Relaxed surfaces of AsHf4N4Br2 (P63/mmc)

Miller indices refer to the conventional cell with roughly a = 3.6 Å, c = 33.8 Å. A slab's termination, or an adsorbate's site, needn't be the most stable one. Unless it was free, the lattice is the bulk crystal's, which may come from another functional.

A (0001) slab (2 As, 4 Br, 8 Hf and 8 N atoms), relaxed in r2SCAN+D4:
22
Lattice="3.575 0 0 -1.7875 3.0961 0 0 0 45.2865" pbc="T T F"
Br 0 2.064 7.517
Hf 0 0 9.504
N 1.788 1.032 9.94
N 0 0 11.678
Hf 1.788 1.032 12.118
As 0 2.064 14.242
Hf 1.788 1.032 16.367
N 0 0 16.807
N 1.788 1.032 18.544
Hf 0 0 18.979
Br 0 2.064 20.966
Br 1.788 1.032 24.321
Hf 0 0 26.307
N 0 2.064 26.742
N 0 0 28.48
Hf 0 2.064 28.92
As 1.788 1.032 31.044
Hf 0 2.064 33.169
N 0 0 33.609
N 0 2.064 35.346
Hf 0 0 35.782
Br 1.788 1.032 37.769
